Relaxed structures: In0.5Ga0.5As/InAs0.5625P0.4375 on InP(001)

Each layer is strained to the substrate's lattice, and an alloy is one quasirandom cell.

A superlattice of the two layers (As39Ga12In36P9), relaxed in r2SCAN:
96
Lattice="8.3226 0 0 0 8.3226 0 0 0 35.9012" pbc="T T T"
Ga 4.184 4.221 0.655
Ga 8.292 4.187 0.677
Ga 4.176 8.258 0.689
In 8.303 8.307 0.755
As 2.084 4.173 1.976
As 6.229 4.247 2.072
As 2.205 8.317 2.126
As 6.113 8.224 2.2
In 2.138 2.132 3.611
In 6.192 2.115 3.618
In 2.114 6.196 3.626
Ga 6.194 6.195 3.586
As 8.2 6.236 4.997
As 0.005 2.075 5.109
As 4.274 6.131 5.124
As 4.164 2.191 5.255
Ga 4.205 4.203 6.642
In 8.284 4.193 6.623
In 4.199 8.284 6.64
In 8.276 8.28 6.627
As 2.185 4.267 8.032
As 6.14 4.164 8.15
As 2.075 8.211 8.151
As 6.24 0.006 8.27
In 2.117 2.115 9.545
Ga 2.122 6.199 9.537
Ga 6.202 2.124 9.569
Ga 6.211 6.208 9.551
As 0.005 6.128 10.839
As 8.219 2.199 10.95
As 4.166 6.234 10.962
As 4.264 2.083 11.071
In 8.289 8.289 12.325
Ga 4.191 4.194 12.383
Ga 8.288 4.205 12.358
Ga 4.206 8.285 12.375
As 2.172 0.003 13.726
As 2.072 4.165 13.675
As 6.246 4.271 13.784
As 6.162 8.216 13.855
In 2.094 2.093 15.276
In 6.234 2.101 15.278
In 2.097 6.236 15.273
Ga 6.224 6.225 15.291
As 8.226 6.255 16.721
As 0.002 2.067 16.832
As 4.164 2.088 16.847
As 4.257 6.23 16.758
In 8.311 4.196 18.333
In 4.175 4.184 18.37
In 4.214 8.298 18.37
In 8.267 8.287 18.381
As 2.074 4.194 19.909
As 6.251 4.173 19.925
As 2.085 8.289 19.894
P 6.236 8.306 19.912
In 6.244 2.033 21.41
In 2.077 2.076 21.44
In 2.119 6.247 21.521
In 6.211 6.284 21.455
As 4.175 2.076 22.995
As 8.307 2.073 23.002
P 4.189 6.248 22.995
As 8.303 6.249 23.016
In 4.208 4.209 24.516
In 4.203 8.277 24.523
In 8.279 0.003 24.582
In 8.275 4.158 24.573
As 2.097 4.177 26.07
P 6.223 4.177 26.071
As 2.097 8.307 26.063
P 6.224 8.309 26.066
In 6.2 2.078 27.518
In 2.127 2.072 27.61
In 6.24 6.246 27.568
In 2.078 6.252 27.658
P 4.192 2.061 29.076
As 8.297 2.069 29.09
P 4.186 6.261 29.079
P 8.295 6.255 29.089
In 4.174 4.159 30.504
In 4.208 0.001 30.583
In 8.314 4.209 30.592
In 8.273 8.276 30.636
As 2.118 4.168 32.103
As 6.207 4.176 32.115
As 2.097 8.318 32.136
P 6.222 8.306 32.141
In 6.218 2.05 33.619
In 2.103 2.096 33.689
In 2.156 6.23 33.697
In 6.169 6.27 33.667
As 8.293 2.162 35.197
As 8.314 6.169 35.155
As 4.192 2.066 35.275
P 4.172 6.252 35.255
